Relaxed structures from a DFT study of the reaction Si (adatom) + In (top layer) → Si (top layer) + In (adatom) (incorporation of an adatom) on clean InN(11-20)

They can include metastable forms and reference structures, such as a clean host or a free molecule. Learned potentials proposed many of the starting structures, and made any amorphous part.

A slab (H16In40N40Si), relaxed in r2SCAN+rVV10 with the first 32 atoms held:
97
Lattice="12.2549 0 0 0 11.4112 0 0 0 22.5" pbc="T T F"
H 4.277 2.294 6
H 10.405 2.294 6
H 1.85 5.147 6
H 7.978 5.147 6
H 4.277 8 6
H 10.405 8 6
H 1.85 10.852 6
H 7.978 10.852 6
H 1.5 2.487 6.607
H 7.627 2.487 6.607
H 4.628 5.34 6.607
H 10.755 5.34 6.607
H 1.5 8.193 6.607
H 7.627 8.193 6.607
H 4.628 11.046 6.607
H 10.755 11.046 6.607
In 1.021 0 7.436
In 7.149 0 7.436
N 1.021 2.165 7.436
N 7.149 2.165 7.436
In 5.106 2.853 7.436
In 11.234 2.853 7.436
N 5.106 5.018 7.436
N 11.234 5.018 7.436
In 1.021 5.706 7.436
In 7.149 5.706 7.436
N 1.021 7.87 7.436
N 7.149 7.87 7.436
In 5.106 8.558 7.436
In 11.234 8.558 7.436
N 5.106 10.723 7.436
N 11.234 10.723 7.436
In 4.057 0.048 9.193
In 10.158 0.032 9.182
N 4.116 2.209 9.233
N 10.228 2.192 9.219
In 2.083 2.907 9.185
In 8.188 2.903 9.193
N 2.061 5.068 9.211
In 10.15 5.734 9.157
In 4.097 5.765 9.2
N 4.132 7.929 9.247
N 10.214 7.895 9.217
In 2.085 8.606 9.181
In 8.167 8.564 9.234
N 8.124 10.73 9.242
N 2.014 10.768 9.234
N 8.101 5.067 9.265
N 11.288 5.023 10.844
N 7.153 2.158 10.935
In 1.035 5.769 10.936
N 1.01 7.934 10.928
In 11.225 8.63 10.942
In 0.986 0.073 10.966
N 1.083 2.234 10.972
In 5.124 2.903 10.978
In 11.274 2.861 10.952
N 5.077 5.075 11.008
N 7.15 7.905 11.042
In 5.115 8.654 11.018
N 5.054 10.821 10.995
N 11.192 10.786 10.96
In 7.126 11.405 11.003
In 7.143 5.725 11.109
In 10.257 5.768 12.552
N 10.256 2.119 12.725
In 8.246 2.84 12.68
N 8.306 4.953 12.738
In 3.995 5.859 12.716
N 10.222 7.919 12.736
N 4.014 8.008 12.733
In 1.989 8.664 12.722
In 4.035 0.137 12.79
N 4.13 2.328 12.837
In 2.061 2.935 12.81
N 1.999 5.094 12.777
N 8.105 10.643 12.839
N 2.008 10.83 12.77
In 10.145 11.38 12.792
In 8.136 8.453 12.907
In 0.788 0.229 14.332
In 6.884 0.178 14.323
In 11.339 3.036 14.315
In 5.463 3.236 14.271
In 0.768 5.921 14.322
In 11.405 8.738 14.326
N 7.238 2.213 14.49
N 11.065 5.112 14.487
N 5.166 5.286 14.486
N 1.069 7.955 14.536
N 1.005 2.275 14.551
N 7.568 7.206 14.6
N 4.964 10.841 14.576
N 11.167 10.769 14.564
In 4.748 8.816 14.658
Si 6.023 6.677 14.822
In 8.638 5.194 15.06

A slab (H16In40N40Si), relaxed in r2SCAN+rVV10 with the first 32 atoms held:
97
Lattice="12.2549 0 0 0 11.4112 0 0 0 22.5" pbc="T T F"
H 4.277 2.294 6
H 10.405 2.294 6
H 1.85 5.147 6
H 7.978 5.147 6
H 4.277 8 6
H 10.405 8 6
H 1.85 10.852 6
H 7.978 10.852 6
H 1.5 2.487 6.607
H 7.627 2.487 6.607
H 4.628 5.34 6.607
H 10.755 5.34 6.607
H 1.5 8.193 6.607
H 7.627 8.193 6.607
H 4.628 11.046 6.607
H 10.755 11.046 6.607
In 1.021 0 7.436
In 7.149 0 7.436
N 1.021 2.165 7.436
N 7.149 2.165 7.436
In 5.106 2.853 7.436
In 11.234 2.853 7.436
N 5.106 5.018 7.436
N 11.234 5.018 7.436
In 1.021 5.706 7.436
In 7.149 5.706 7.436
N 1.021 7.87 7.436
N 7.149 7.87 7.436
In 5.106 8.558 7.436
In 11.234 8.558 7.436
N 5.106 10.723 7.436
N 11.234 10.723 7.436
In 4.05 0.038 9.193
In 10.187 0.034 9.197
N 4.111 2.199 9.228
N 10.236 2.199 9.227
In 2.07 2.891 9.195
In 8.202 2.914 9.184
N 2.018 5.052 9.23
N 8.135 5.077 9.247
In 4.057 5.74 9.198
In 10.188 5.75 9.196
N 4.11 7.903 9.226
N 10.251 7.913 9.238
In 2.07 8.593 9.198
In 8.205 8.585 9.183
N 8.144 10.748 9.224
N 2.016 10.755 9.229
In 7.108 0.076 10.937
N 7.153 2.229 10.938
N 11.24 5.057 10.947
In 1.024 0.042 10.989
N 1.062 2.211 10.973
In 5.106 2.903 10.979
In 11.268 2.892 10.967
N 5.067 5.066 10.977
In 1.036 5.739 11.001
In 7.117 5.735 11.031
N 1.089 7.906 10.986
N 7.13 7.912 10.954
In 5.087 8.61 10.977
In 11.301 8.597 10.99
N 5.069 10.773 10.974
N 11.235 10.765 10.951
In 8.254 8.696 12.593
N 10.23 2.193 12.739
In 8.204 2.876 12.736
In 10.183 5.727 12.735
N 10.214 7.891 12.702
N 8.181 10.827 12.695
In 4.066 0.021 12.812
In 10.234 0.035 12.772
N 4.081 2.183 12.767
In 2.047 2.883 12.814
N 8.153 5.035 12.773
N 2.067 5.053 12.804
In 4.122 5.728 12.835
N 4.096 7.893 12.8
N 2.044 10.743 12.78
In 2.009 8.587 12.858
In 0.788 0.102 14.342
In 7.021 0.179 14.318
In 5.264 3.006 14.328
In 11.407 3.011 14.332
In 0.815 5.898 14.339
In 5.326 8.701 14.303
N 1.034 2.152 14.542
N 7.197 2.234 14.526
N 5.192 5.066 14.549
N 11.173 5.051 14.51
N 7.367 8.171 14.534
N 5.137 10.735 14.54
N 11.145 10.723 14.547
N 0.915 7.94 14.556
In 11.152 8.62 14.57
In 7.251 5.445 14.735
Si 8.619 7.512 15.45

A slab (H16In40N40Si), relaxed in r2SCAN+rVV10 with the first 32 atoms held:
97
Lattice="12.2549 0 0 0 11.4112 0 0 0 22.5" pbc="T T F"
H 4.277 2.294 6
H 10.405 2.294 6
H 1.85 5.147 6
H 7.978 5.147 6
H 4.277 8 6
H 10.405 8 6
H 1.85 10.852 6
H 7.978 10.852 6
H 1.5 2.487 6.607
H 7.627 2.487 6.607
H 4.628 5.34 6.607
H 10.755 5.34 6.607
H 1.5 8.193 6.607
H 7.627 8.193 6.607
H 4.628 11.046 6.607
H 10.755 11.046 6.607
In 1.021 0 7.436
In 7.149 0 7.436
N 1.021 2.165 7.436
N 7.149 2.165 7.436
In 5.106 2.853 7.436
In 11.234 2.853 7.436
N 5.106 5.018 7.436
N 11.234 5.018 7.436
In 1.021 5.706 7.436
In 7.149 5.706 7.436
N 1.021 7.87 7.436
N 7.149 7.87 7.436
In 5.106 8.558 7.436
In 11.234 8.558 7.436
N 5.106 10.723 7.436
N 11.234 10.723 7.436
In 4.057 0.039 9.195
In 10.181 0.062 9.184
N 4.109 2.2 9.23
N 10.247 2.225 9.247
In 2.07 2.887 9.198
In 8.194 2.897 9.196
N 2.018 5.05 9.226
N 8.131 5.06 9.238
In 4.058 5.74 9.198
In 10.177 5.733 9.183
N 4.112 7.903 9.229
N 10.239 7.895 9.224
In 2.077 8.597 9.193
In 8.195 8.592 9.197
N 2.017 10.758 9.228
N 8.147 10.757 9.228
N 7.142 2.204 10.947
In 11.274 8.634 10.937
N 11.229 10.788 10.938
In 1.021 0.05 10.979
In 7.115 0.039 10.967
N 1.06 2.213 10.977
In 5.091 2.886 11.001
In 11.266 2.882 11.031
N 5.039 5.053 10.986
N 11.252 5.06 10.954
In 7.081 5.744 10.99
In 1.04 5.757 10.977
N 1.058 7.92 10.974
N 7.148 7.912 10.951
In 5.103 8.6 10.989
N 5.065 10.769 10.973
In 10.128 5.844 12.593
In 10.179 0.023 12.736
In 8.199 2.874 12.735
N 8.168 5.038 12.702
N 10.202 7.974 12.695
N 8.152 10.752 12.739
In 4.08 0.03 12.814
N 4.06 2.2 12.804
N 10.229 2.182 12.773
In 2.005 2.875 12.835
N 2.032 5.04 12.8
N 4.084 7.89 12.78
In 2.061 8.58 12.812
In 8.149 8.593 12.772
N 2.046 10.741 12.767
In 4.118 5.735 12.858
In 0.863 0.154 14.328
In 6.975 0.158 14.332
In 5.313 3.045 14.339
In 0.802 5.848 14.303
In 5.34 8.661 14.342
In 11.361 8.738 14.318
N 0.935 2.213 14.549
N 7.209 2.198 14.51
N 11.015 5.318 14.534
N 0.991 7.882 14.54
N 7.238 7.871 14.547
N 5.093 10.71 14.542
N 11.185 10.792 14.526
N 5.212 5.088 14.556
In 7.23 5.767 14.569
In 11.131 2.592 14.735
Si 9.764 4.659 15.45

A slab (H16In40N40Si), relaxed in r2SCAN+rVV10 with the first 32 atoms held:
97
Lattice="12.2549 0 0 0 11.4112 0 0 0 22.5" pbc="T T F"
H 4.277 2.294 6
H 10.405 2.294 6
H 1.85 5.147 6
H 7.978 5.147 6
H 4.277 8 6
H 10.405 8 6
H 1.85 10.852 6
H 7.978 10.852 6
H 1.5 2.487 6.607
H 7.627 2.487 6.607
H 4.628 5.34 6.607
H 10.755 5.34 6.607
H 1.5 8.193 6.607
H 7.627 8.193 6.607
H 4.628 11.046 6.607
H 10.755 11.046 6.607
In 1.021 0 7.436
In 7.149 0 7.436
N 1.021 2.165 7.436
N 7.149 2.165 7.436
In 5.106 2.853 7.436
In 11.234 2.853 7.436
N 5.106 5.018 7.436
N 11.234 5.018 7.436
In 1.021 5.706 7.436
In 7.149 5.706 7.436
N 1.021 7.87 7.436
N 7.149 7.87 7.436
In 5.106 8.558 7.436
In 11.234 8.558 7.436
N 5.106 10.723 7.436
N 11.234 10.723 7.436
In 4.051 0.037 9.195
In 10.193 0.046 9.195
N 4.109 2.199 9.227
N 10.242 2.21 9.237
In 2.07 2.895 9.196
In 8.201 2.899 9.172
N 2.022 5.056 9.225
N 8.13 5.059 9.243
In 4.059 5.746 9.196
In 10.183 5.736 9.194
N 4.116 7.909 9.232
N 10.243 7.9 9.226
In 2.072 8.595 9.198
In 8.205 8.59 9.195
N 2.016 10.758 9.232
N 8.149 10.757 9.226
N 7.105 2.176 10.928
N 11.248 5.062 10.935
N 11.237 10.762 10.945
In 1.028 0.04 10.998
In 7.111 0.003 10.963
N 1.087 2.206 10.982
In 5.067 2.912 10.988
In 11.303 2.897 10.986
N 5.071 5.072 10.978
In 1.037 5.754 10.989
In 7.111 5.778 11.004
N 1.07 7.925 10.984
N 7.165 7.942 10.968
In 5.111 8.607 10.987
In 11.271 8.597 10.966
N 5.058 10.775 10.982
In 8.267 2.936 12.523
N 10.225 2.171 12.697
N 8.176 5.057 12.726
In 10.216 5.741 12.74
N 10.228 7.906 12.73
N 8.179 10.744 12.741
In 4.068 0.015 12.827
In 10.217 0.021 12.751
N 4.074 2.182 12.809
N 2.079 5.055 12.768
In 4.109 5.781 12.824
N 4.103 7.942 12.792
In 8.194 8.543 12.807
In 2.059 8.603 12.828
N 2.027 10.774 12.817
In 1.986 2.901 12.861
In 7.055 0.134 14.326
In 5.226 3.107 14.31
In 0.826 5.831 14.322
In 5.376 8.674 14.348
In 11.413 8.692 14.334
In 0.775 0.213 14.36
N 0.857 2.26 14.548
N 5.163 5.12 14.538
N 11.177 5.074 14.495
N 11.155 10.732 14.535
N 5.163 10.757 14.549
N 7.265 2.271 14.607
In 11.097 2.97 14.582
N 7.243 7.82 14.566
N 1.057 7.878 14.56
In 7.227 5.709 14.665
Si 8.393 3.324 15.425

A slab (H16In40N40Si), relaxed in r2SCAN+rVV10 with the first 32 atoms held:
97
Lattice="12.2549 0 0 0 11.4112 0 0 0 22.5" pbc="T T F"
H 4.277 2.294 6
H 10.405 2.294 6
H 1.85 5.147 6
H 7.978 5.147 6
H 4.277 8 6
H 10.405 8 6
H 1.85 10.852 6
H 7.978 10.852 6
H 1.5 2.487 6.607
H 7.627 2.487 6.607
H 4.628 5.34 6.607
H 10.755 5.34 6.607
H 1.5 8.193 6.607
H 7.627 8.193 6.607
H 4.628 11.046 6.607
H 10.755 11.046 6.607
In 1.021 0 7.436
In 7.149 0 7.436
N 1.021 2.165 7.436
N 7.149 2.165 7.436
In 5.106 2.853 7.436
In 11.234 2.853 7.436
N 5.106 5.018 7.436
N 11.234 5.018 7.436
In 1.021 5.706 7.436
In 7.149 5.706 7.436
N 1.021 7.87 7.436
N 7.149 7.87 7.436
In 5.106 8.558 7.436
In 11.234 8.558 7.436
N 5.106 10.723 7.436
N 11.234 10.723 7.436
In 4.059 0.034 9.199
In 10.18 0.041 9.19
N 4.114 2.2 9.23
N 10.229 2.202 9.224
In 2.073 2.89 9.194
In 8.19 2.905 9.198
N 2.031 5.053 9.221
In 4.074 5.743 9.207
In 10.153 5.745 9.175
N 4.126 7.904 9.239
N 10.239 7.906 9.224
In 2.085 8.593 9.191
In 8.197 8.596 9.183
N 2.019 10.755 9.226
N 8.14 10.76 9.228
N 8.107 5.067 9.265
N 11.208 5.046 10.914
In 0.981 5.759 10.94
N 7.161 7.911 10.93
In 1.015 0.039 10.978
In 7.127 0.059 10.97
N 1.047 2.204 10.962
N 7.172 2.227 10.973
In 5.116 2.869 10.99
In 11.254 2.881 10.968
N 5.073 5.043 11.015
N 1.058 7.924 10.965
In 5.125 8.611 11.007
In 11.269 8.618 10.957
N 5.081 10.779 10.975
N 11.216 10.782 10.957
In 7.121 5.757 11.066
N 1.954 5.038 12.727
In 10.221 5.743 12.704
In 3.962 5.772 12.719
N 10.227 7.903 12.718
In 8.188 8.611 12.705
N 8.175 10.774 12.732
In 10.197 0.044 12.777
N 4.079 2.168 12.773
N 10.218 2.203 12.757
In 2.051 2.881 12.787
In 8.189 2.895 12.797
N 8.185 5.057 12.826
N 4.105 7.904 12.773
In 2.072 8.595 12.801
N 2.03 10.755 12.771
In 4.078 11.394 12.828
In 6.942 0.09 14.317
In 0.828 0.173 14.337
In 5.277 2.979 14.332
In 11.393 3.038 14.335
In 0.804 5.874 14.327
In 11.394 8.726 14.311
N 7.28 7.932 14.445
N 1.038 2.217 14.547
N 7.152 2.159 14.519
N 11.132 5.083 14.538
N 1.039 7.908 14.542
In 5.27 8.561 14.528
N 11.183 10.765 14.541
N 4.615 4.941 14.613
N 5.071 10.653 14.564
In 7.686 5.878 14.786
Si 5.254 6.044 15.7

A slab (H16In40N40Si), relaxed in r2SCAN+rVV10 with the first 32 atoms held:
97
Lattice="12.2549 0 0 0 11.4112 0 0 0 22.5" pbc="T T F"
H 4.277 2.294 6
H 10.405 2.294 6
H 1.85 5.147 6
H 7.978 5.147 6
H 4.277 8 6
H 10.405 8 6
H 1.85 10.852 6
H 7.978 10.852 6
H 1.5 2.487 6.607
H 7.627 2.487 6.607
H 4.628 5.34 6.607
H 10.755 5.34 6.607
H 1.5 8.193 6.607
H 7.627 8.193 6.607
H 4.628 11.046 6.607
H 10.755 11.046 6.607
In 1.021 0 7.436
In 7.149 0 7.436
N 1.021 2.165 7.436
N 7.149 2.165 7.436
In 5.106 2.853 7.436
In 11.234 2.853 7.436
N 5.106 5.018 7.436
N 11.234 5.018 7.436
In 1.021 5.706 7.436
In 7.149 5.706 7.436
N 1.021 7.87 7.436
N 7.149 7.87 7.436
In 5.106 8.558 7.436
In 11.234 8.558 7.436
N 5.106 10.723 7.436
N 11.234 10.723 7.436
In 4.058 0.046 9.199
In 10.191 0.043 9.2
N 4.118 2.206 9.239
N 10.245 2.203 9.232
In 2.071 2.894 9.192
In 8.202 2.878 9.201
N 8.167 5.043 9.219
In 4.025 5.733 9.172
In 10.204 5.748 9.205
N 4.104 7.898 9.215
N 10.243 7.912 9.231
In 2.066 8.587 9.199
In 8.209 8.614 9.172
N 2.016 10.753 9.231
N 8.145 10.775 9.238
N 1.978 5.057 9.257
N 5.098 5.04 10.891
In 7.115 5.756 10.907
N 7.172 7.916 10.922
In 5.121 8.612 10.946
In 1.001 0.022 10.979
In 7.145 0.053 11.002
N 1.006 2.192 10.951
N 7.215 2.227 11.004
In 5.15 2.875 11.014
In 11.216 2.907 10.997
N 11.177 5.073 11.006
N 1.04 7.914 10.969
In 11.259 8.611 10.977
N 5.097 10.775 10.967
N 11.198 10.781 10.986
In 0.989 5.745 11.056
In 2.118 2.873 12.661
In 4.073 5.71 12.688
N 4.072 7.867 12.694
In 8.214 8.573 12.717
In 4.096 0.029 12.807
In 10.18 0.051 12.812
N 4.141 2.189 12.78
N 10.19 2.227 12.804
N 2.054 5.032 12.805
N 10.233 7.924 12.762
In 2.052 8.559 12.801
N 2.06 10.745 12.76
N 8.155 10.723 12.799
In 8.122 2.921 12.883
N 8.093 5.141 12.851
In 10.22 5.777 12.855
Si 6.907 5.86 13.876
N 5.486 5.071 14.163
N 7.094 7.49 14.206
In 0.879 0.141 14.332
In 11.428 3.082 14.326
In 5.305 8.584 14.259
In 11.463 8.713 14.326
In 6.939 0.179 14.356
N 11.26 5.104 14.544
N 5.117 10.606 14.521
N 11.226 10.771 14.544
N 1.114 2.219 14.55
N 7.096 2.2 14.575
N 1.078 7.888 14.558
In 5.13 2.987 14.672
In 1.032 5.793 14.713
In 2.525 3.58 15.728

A slab (H16In40N40Si), relaxed in r2SCAN+rVV10 with the first 32 atoms held:
97
Lattice="12.2549 0 0 0 11.4112 0 0 0 22.5" pbc="T T F"
H 4.277 2.294 6
H 10.405 2.294 6
H 1.85 5.147 6
H 7.978 5.147 6
H 4.277 8 6
H 10.405 8 6
H 1.85 10.852 6
H 7.978 10.852 6
H 1.5 2.487 6.607
H 7.627 2.487 6.607
H 4.628 5.34 6.607
H 10.755 5.34 6.607
H 1.5 8.193 6.607
H 7.627 8.193 6.607
H 4.628 11.046 6.607
H 10.755 11.046 6.607
In 1.021 0 7.436
In 7.149 0 7.436
N 1.021 2.165 7.436
N 7.149 2.165 7.436
In 5.106 2.853 7.436
In 11.234 2.853 7.436
N 5.106 5.018 7.436
N 11.234 5.018 7.436
In 1.021 5.706 7.436
In 7.149 5.706 7.436
N 1.021 7.87 7.436
N 7.149 7.87 7.436
In 5.106 8.558 7.436
In 11.234 8.558 7.436
N 5.106 10.723 7.436
N 11.234 10.723 7.436
In 4.058 0.038 9.2
In 10.19 0.047 9.195
N 4.102 2.199 9.223
In 2.059 2.888 9.203
In 8.212 2.863 9.198
N 8.158 5.031 9.221
N 1.992 5.054 9.241
In 4.031 5.745 9.171
In 10.193 5.738 9.203
N 4.104 7.906 9.223
N 10.238 7.903 9.228
In 2.066 8.599 9.197
In 8.205 8.624 9.174
N 2.016 10.76 9.232
N 8.138 10.784 9.247
N 10.264 2.209 9.25
N 5.071 5.044 10.917
In 7.099 5.749 10.9
N 7.157 7.904 10.91
In 7.12 0.046 11.036
In 1.041 0.054 10.996
N 1.052 2.219 10.981
N 7.167 2.224 10.967
In 5.107 2.874 10.975
In 11.256 2.902 11.041
N 11.178 5.075 11.004
In 0.987 5.746 10.999
N 1.055 7.914 10.975
In 5.117 8.628 10.958
In 11.264 8.582 10.971
N 5.065 10.789 10.988
N 11.25 10.752 10.953
In 10.16 0.048 12.675
In 4.061 5.762 12.701
N 4.076 7.904 12.728
In 8.21 8.571 12.698
N 4.078 2.21 12.789
N 10.225 2.214 12.794
In 8.191 2.85 12.798
In 2.022 2.895 12.829
N 2.059 5.058 12.779
N 8.048 5.104 12.849
N 10.225 7.875 12.756
In 2.056 8.607 12.801
N 8.156 10.704 12.764
N 2.062 10.77 12.801
In 4.14 0.03 12.879
In 10.17 5.705 12.852
Si 6.898 5.852 13.887
N 5.448 5.097 14.225
N 7.077 7.48 14.184
In 0.852 0.24 14.327
In 5.4 2.994 14.251
In 0.789 5.833 14.322
In 5.325 8.641 14.289
In 11.402 8.711 14.323
N 7.207 2.104 14.501
N 1.036 7.889 14.538
N 5.232 10.661 14.54
N 11.172 10.781 14.532
N 1.008 2.264 14.56
N 11.175 5.008 14.565
In 11.215 2.909 14.74
In 7.22 11.395 14.709
In 9.76 0.679 15.828

A slab (H16In40N40Si), relaxed in r2SCAN+rVV10 with the first 32 atoms held:
97
Lattice="12.2549 0 0 0 11.4112 0 0 0 22.5" pbc="T T F"
H 4.277 2.294 6
H 10.405 2.294 6
H 1.85 5.147 6
H 7.978 5.147 6
H 4.277 8 6
H 10.405 8 6
H 1.85 10.852 6
H 7.978 10.852 6
H 1.5 2.487 6.607
H 7.627 2.487 6.607
H 4.628 5.34 6.607
H 10.755 5.34 6.607
H 1.5 8.193 6.607
H 7.627 8.193 6.607
H 4.628 11.046 6.607
H 10.755 11.046 6.607
In 1.021 0 7.436
In 7.149 0 7.436
N 1.021 2.165 7.436
N 7.149 2.165 7.436
In 5.106 2.853 7.436
In 11.234 2.853 7.436
N 5.106 5.018 7.436
N 11.234 5.018 7.436
In 1.021 5.706 7.436
In 7.149 5.706 7.436
N 1.021 7.87 7.436
N 7.149 7.87 7.436
In 5.106 8.558 7.436
In 11.234 8.558 7.436
N 5.106 10.723 7.436
N 11.234 10.723 7.436
In 4.054 0.034 9.201
In 10.195 0.037 9.201
N 4.111 2.196 9.231
N 10.247 2.202 9.234
In 2.067 2.882 9.202
In 8.202 2.872 9.2
N 1.991 5.047 9.241
N 8.156 5.039 9.232
In 4.028 5.746 9.169
In 10.192 5.752 9.194
N 4.104 7.906 9.225
N 10.248 7.911 9.243
In 2.062 8.6 9.202
In 8.209 8.613 9.177
N 2.01 10.762 9.239
N 8.144 10.775 9.24
N 5.06 5.041 10.928
In 7.079 5.763 10.899
N 7.156 7.916 10.93
In 1.021 0.042 11.004
In 7.136 0.044 10.999
N 1.056 2.213 10.99
N 7.176 2.225 10.995
In 5.111 2.872 10.986
In 11.261 2.881 10.981
N 11.189 5.055 11.001
In 0.996 5.756 10.989
N 1.05 7.919 10.988
In 5.106 8.624 10.966
In 11.265 8.618 10.997
N 5.082 10.788 10.989
N 11.218 10.783 10.983
In 4.047 5.758 12.705
In 10.155 5.766 12.745
N 4.058 7.898 12.742
In 8.213 8.571 12.712
In 4.103 0.012 12.847
In 10.201 0.035 12.798
N 4.115 2.199 12.825
N 10.192 2.225 12.762
In 2.064 2.86 12.816
In 8.168 2.891 12.812
N 2.036 5.025 12.786
N 10.237 7.905 12.786
In 2.028 8.615 12.824
N 8.172 10.718 12.785
N 2.057 10.775 12.805
N 8.05 5.122 12.872
Si 6.894 5.87 13.906
N 5.446 5.113 14.242
N 7.095 7.492 14.235
In 5.365 3.018 14.337
In 0.871 5.864 14.344
In 5.293 8.607 14.317
In 7.024 0.138 14.393
In 0.87 0.17 14.393
In 11.37 2.936 14.376
In 11.333 8.736 14.482
N 1.054 2.238 14.599
N 7.246 2.184 14.608
N 11.143 5.042 14.579
N 1.009 7.901 14.573
N 5.16 10.642 14.566
N 11.198 10.801 14.572
In 10.08 6.167 16.169

A slab (H16In40N40Si), relaxed in r2SCAN+rVV10 with the first 32 atoms held:
97
Lattice="12.2549 0 0 0 11.4112 0 0 0 22.5" pbc="T T F"
H 4.277 2.294 6
H 10.405 2.294 6
H 1.85 5.147 6
H 7.978 5.147 6
H 4.277 8 6
H 10.405 8 6
H 1.85 10.852 6
H 7.978 10.852 6
H 1.5 2.487 6.607
H 7.627 2.487 6.607
H 4.628 5.34 6.607
H 10.755 5.34 6.607
H 1.5 8.193 6.607
H 7.627 8.193 6.607
H 4.628 11.046 6.607
H 10.755 11.046 6.607
In 1.021 0 7.436
In 7.149 0 7.436
N 1.021 2.165 7.436
N 7.149 2.165 7.436
In 5.106 2.853 7.436
In 11.234 2.853 7.436
N 5.106 5.018 7.436
N 11.234 5.018 7.436
In 1.021 5.706 7.436
In 7.149 5.706 7.436
N 1.021 7.87 7.436
N 7.149 7.87 7.436
In 5.106 8.558 7.436
In 11.234 8.558 7.436
N 5.106 10.723 7.436
N 11.234 10.723 7.436
In 4.055 0.034 9.2
In 10.195 0.034 9.202
N 4.111 2.196 9.232
N 10.245 2.199 9.232
In 2.068 2.884 9.202
In 8.203 2.874 9.2
N 1.993 5.048 9.24
N 8.155 5.04 9.233
In 4.029 5.747 9.17
In 10.193 5.756 9.192
N 4.103 7.907 9.222
N 10.252 7.915 9.245
In 2.06 8.599 9.201
In 8.212 8.61 9.176
N 2.012 10.762 9.236
N 8.143 10.773 9.238
N 5.055 5.042 10.93
In 7.076 5.762 10.904
N 7.15 7.915 10.921
In 1.021 0.046 10.999
In 7.136 0.043 10.996
N 1.059 2.216 10.989
N 7.176 2.225 10.993
In 5.11 2.874 10.987
In 11.259 2.873 10.983
N 11.193 5.047 10.986
In 0.998 5.752 10.993
N 1.051 7.914 10.979
In 5.102 8.624 10.965
In 11.268 8.619 11.013
N 5.082 10.789 10.988
N 11.221 10.785 10.977
In 4.042 5.76 12.712
In 10.16 5.772 12.727
N 4.049 7.901 12.735
In 8.224 8.562 12.698
In 4.097 0.014 12.845
In 10.207 0.012 12.808
N 4.112 2.201 12.825
N 10.198 2.21 12.764
In 2.059 2.862 12.825
In 8.18 2.887 12.81
N 2.029 5.029 12.799
N 10.242 7.908 12.775
In 2.009 8.619 12.824
N 8.17 10.711 12.774
N 2.057 10.779 12.793
N 8.05 5.116 12.861
Si 6.911 5.86 13.92
N 5.451 5.113 14.24
N 7.092 7.492 14.214
In 5.375 3.021 14.327
In 0.834 5.912 14.333
In 5.299 8.606 14.298
In 0.829 0.14 14.369
In 7.019 0.131 14.376
In 11.378 2.966 14.367
N 1.038 2.206 14.582
N 7.245 2.173 14.595
N 11.134 5.055 14.559
N 0.995 7.939 14.557
In 11.238 8.666 14.636
N 5.157 10.637 14.558
N 11.183 10.76 14.568
In 9.857 6.253 16.042

A slab (H16In40N40Si), relaxed in r2SCAN+rVV10 with the first 32 atoms held:
97
Lattice="12.2549 0 0 0 11.4112 0 0 0 22.5" pbc="T T F"
H 4.277 2.294 6
H 10.405 2.294 6
H 1.85 5.147 6
H 7.978 5.147 6
H 4.277 8 6
H 10.405 8 6
H 1.85 10.852 6
H 7.978 10.852 6
H 1.5 2.487 6.607
H 7.627 2.487 6.607
H 4.628 5.34 6.607
H 10.755 5.34 6.607
H 1.5 8.193 6.607
H 7.627 8.193 6.607
H 4.628 11.046 6.607
H 10.755 11.046 6.607
In 1.021 0 7.436
In 7.149 0 7.436
N 1.021 2.165 7.436
N 7.149 2.165 7.436
In 5.106 2.853 7.436
In 11.234 2.853 7.436
N 5.106 5.018 7.436
N 11.234 5.018 7.436
In 1.021 5.706 7.436
In 7.149 5.706 7.436
N 1.021 7.87 7.436
N 7.149 7.87 7.436
In 5.106 8.558 7.436
In 11.234 8.558 7.436
N 5.106 10.723 7.436
N 11.234 10.723 7.436
In 4.055 0.034 9.202
In 10.194 0.038 9.2
N 4.112 2.196 9.232
N 10.246 2.203 9.232
In 2.069 2.882 9.202
In 8.201 2.872 9.2
N 1.989 5.048 9.244
N 8.154 5.039 9.234
In 4.028 5.744 9.172
In 10.191 5.749 9.194
N 4.106 7.905 9.226
N 10.244 7.908 9.24
In 2.065 8.599 9.201
In 8.206 8.614 9.177
N 2.011 10.761 9.239
N 8.144 10.775 9.241
N 5.057 5.042 10.934
In 7.077 5.763 10.902
N 7.159 7.916 10.931
In 1.025 0.041 11.005
In 7.135 0.045 11
N 1.06 2.212 10.994
N 7.175 2.226 10.995
In 5.11 2.874 10.989
In 11.266 2.886 10.974
N 11.189 5.06 11.003
In 0.999 5.754 10.998
N 1.052 7.917 10.988
In 5.108 8.624 10.967
In 11.267 8.615 10.981
N 5.082 10.788 10.991
N 11.221 10.779 10.979
N 10.19 2.227 12.749
In 4.047 5.754 12.716
In 10.157 5.764 12.75
N 4.07 7.896 12.747
In 8.208 8.576 12.714
In 4.108 0.015 12.85
In 10.197 0.044 12.783
N 4.122 2.202 12.831
In 2.072 2.867 12.817
In 8.165 2.895 12.809
N 2.029 5.032 12.804
N 10.233 7.903 12.781
In 2.046 8.603 12.818
N 8.172 10.722 12.787
N 2.063 10.766 12.806
N 8.051 5.126 12.878
Si 6.897 5.874 13.915
N 7.099 7.498 14.241
N 5.45 5.117 14.253
In 5.297 8.614 14.325
In 7.032 0.146 14.401
In 0.89 0.174 14.396
In 11.375 2.911 14.362
In 5.369 3.019 14.351
In 0.856 5.846 14.382
In 11.399 8.777 14.369
N 1.064 2.243 14.605
N 7.259 2.195 14.617
N 11.119 5.024 14.597
N 1.019 7.889 14.572
N 5.166 10.65 14.57
N 11.203 10.823 14.565
In 9.743 5.641 16.196
